Relaxed structures: V3Al2C

In V3Al2C, one C atom in 4 was replaced by B or N. All runs used one cell of 24 atoms, in which the atoms and the lattice relaxed.

V3Al2C (P4132), relaxed in r2SCAN+D3(BJ)-ATM (our DFT code):
{"group": "P4_132", "cell": {"a": 6.618}, "sites": [["Al", "8c", 0.0681, 0.0681, 0.0681], ["C", "4a", 0.125, 0.625, 0.875], ["V", "12d", 0.0433, 0.875, 0.7067]]}

V3Al2C (P4132), relaxed in OFR2 (VASP):
{"group": "P4_132", "cell": {"a": 6.624}, "sites": [["Al", "8c", 0.0679, 0.0679, 0.0679], ["C", "4a", 0.125, 0.625, 0.875], ["V", "12d", 0.0434, 0.875, 0.7066]]}

V3Al2C (P4132), relaxed in HISS (our DFT code):
{"group": "P4_132", "cell": {"a": 6.571}, "sites": [["Al", "8c", 0.0679, 0.0679, 0.0679], ["C", "4a", 0.125, 0.625, 0.875], ["V", "12d", 0.0428, 0.875, 0.7072]]}

B substituting for C in V3Al2C (P4132), 1 in 4, relaxed in r2SCAN (our DFT code):
{"group": "R32", "cell": {"a": 9.428, "c": 11.533}, "sites": [["Al", "6c", 0, 0, 0.3053], ["Al", "18f", 0.0429, 0.5885, 0.3973], ["B", "3a", 0, 0, 0], ["C", "9e", 0, 0.247, 0.5], ["V", "9d", 0, 0.4194, 0], ["V", "9e", 0, 0.8321, 0.5], ["V", "18f", 0.0562, 0.1994, 0.1152]]}

B substituting for C in V3Al2C (P4132), 1 in 4, relaxed in PBEsol (our DFT code):
{"group": "R32", "cell": {"a": 9.386, "c": 11.476}, "sites": [["Al", "6c", 0, 0, 0.3063], ["Al", "18f", 0.0423, 0.5873, 0.397], ["B", "3a", 0, 0, 0], ["C", "9e", 0, 0.2467, 0.5], ["V", "9d", 0, 0.4194, 0], ["V", "9e", 0, 0.832, 0.5], ["V", "18f", 0.0562, 0.1995, 0.1155]]}

B substituting for C in V3Al2C (P4132), 1 in 4, relaxed in r2SCAN+D3(BJ)-ATM (our DFT code):
{"group": "R32", "cell": {"a": 9.397, "c": 11.496}, "sites": [["Al", "6c", 0, 0, 0.3055], ["Al", "18f", 0.0428, 0.5884, 0.3973], ["B", "3a", 0, 0, 0], ["C", "9e", 0, 0.2471, 0.5], ["V", "9d", 0, 0.4195, 0], ["V", "9e", 0, 0.832, 0.5], ["V", "18f", 0.0563, 0.1992, 0.1152]]}

B substituting for C in V3Al2C (P4132), 1 in 4, relaxed in OFR2 (VASP):
{"group": "R32", "cell": {"a": 9.405, "c": 11.505}, "sites": [["Al", "6c", 0, 0, 0.3059], ["Al", "18f", 0.0429, 0.5883, 0.3973], ["B", "3a", 0, 0, 0], ["C", "9e", 0, 0.2471, 0.5], ["V", "9d", 0, 0.4196, 0], ["V", "9e", 0, 0.8317, 0.5], ["V", "18f", 0.0562, 0.199, 0.1153]]}

B substituting for C in V3Al2C (P4132), 1 in 4, relaxed in HSE06 (our DFT code):
{"group": "R32", "cell": {"a": 9.378, "c": 11.458}, "sites": [["Al", "6c", 0, 0, 0.3054], ["Al", "18f", 0.0427, 0.5881, 0.3973], ["B", "3a", 0, 0, 0], ["C", "9e", 0, 0.2469, 0.5], ["V", "9d", 0, 0.419, 0], ["V", "9e", 0, 0.8324, 0.5], ["V", "18f", 0.0564, 0.2003, 0.1151]]}

B substituting for C in V3Al2C (P4132), 1 in 4, relaxed in HISS (our DFT code):
{"group": "R32", "cell": {"a": 9.336, "c": 11.41}, "sites": [["Al", "6c", 0, 0, 0.3056], ["Al", "18f", 0.0424, 0.5877, 0.3972], ["B", "3a", 0, 0, 0], ["C", "9e", 0, 0.2471, 0.5], ["V", "9d", 0, 0.4194, 0], ["V", "9e", 0, 0.8323, 0.5], ["V", "18f", 0.0564, 0.2003, 0.1154]]}

N substituting for C in V3Al2C (P4132), 1 in 4, relaxed in r2SCAN (our DFT code):
{"group": "R32", "cell": {"a": 9.368, "c": 11.484}, "sites": [["Al", "6c", 0, 0, 0.3074], ["Al", "18f", 0.0467, 0.5922, 0.3979], ["C", "9e", 0, 0.2516, 0.5], ["N", "3a", 0, 0, 0], ["V", "9d", 0, 0.4178, 0], ["V", "9e", 0, 0.8317, 0.5], ["V", "18f", 0.056, 0.1918, 0.1109]]}

N substituting for C in V3Al2C (P4132), 1 in 4, relaxed in PBEsol (our DFT code):
{"group": "R32", "cell": {"a": 9.323, "c": 11.432}, "sites": [["Al", "6c", 0, 0, 0.3084], ["Al", "18f", 0.0461, 0.591, 0.3976], ["C", "9e", 0, 0.2517, 0.5], ["N", "3a", 0, 0, 0], ["V", "9d", 0, 0.4181, 0], ["V", "9e", 0, 0.8314, 0.5], ["V", "18f", 0.056, 0.1916, 0.1109]]}

N substituting for C in V3Al2C (P4132), 1 in 4, relaxed in r2SCAN+D3(BJ)-ATM (our DFT code):
{"group": "R32", "cell": {"a": 9.338, "c": 11.448}, "sites": [["Al", "6c", 0, 0, 0.3075], ["Al", "18f", 0.0466, 0.592, 0.3979], ["C", "9e", 0, 0.2516, 0.5], ["N", "3a", 0, 0, 0], ["V", "9d", 0, 0.4181, 0], ["V", "9e", 0, 0.8315, 0.5], ["V", "18f", 0.0561, 0.1917, 0.111]]}

N substituting for C in V3Al2C (P4132), 1 in 4, relaxed in OFR2 (VASP):
{"group": "R32", "cell": {"a": 9.345, "c": 11.46}, "sites": [["Al", "6c", 0, 0, 0.3076], ["Al", "18f", 0.0464, 0.5916, 0.3978], ["C", "9e", 0, 0.2518, 0.5], ["N", "3a", 0, 0, 0], ["V", "9d", 0, 0.4182, 0], ["V", "9e", 0, 0.8314, 0.5], ["V", "18f", 0.0562, 0.1915, 0.111]]}

N substituting for C in V3Al2C (P4132), 1 in 4, relaxed in HSE06 (our DFT code):
{"group": "R32", "cell": {"a": 9.313, "c": 11.414}, "sites": [["Al", "6c", 0, 0, 0.3077], ["Al", "18f", 0.0466, 0.5919, 0.3978], ["C", "9e", 0, 0.2516, 0.5], ["N", "3a", 0, 0, 0], ["V", "9d", 0, 0.4177, 0], ["V", "9e", 0, 0.832, 0.5], ["V", "18f", 0.0559, 0.1917, 0.1106]]}

N substituting for C in V3Al2C (P4132), 1 in 4, relaxed in HISS (our DFT code):
{"group": "R32", "cell": {"a": 9.273, "c": 11.36}, "sites": [["Al", "6c", 0, 0, 0.3077], ["Al", "18f", 0.0466, 0.5918, 0.3978], ["C", "9e", 0, 0.2515, 0.5], ["N", "3a", 0, 0, 0], ["V", "9d", 0, 0.4177, 0], ["V", "9e", 0, 0.832, 0.5], ["V", "18f", 0.056, 0.1919, 0.1107]]}
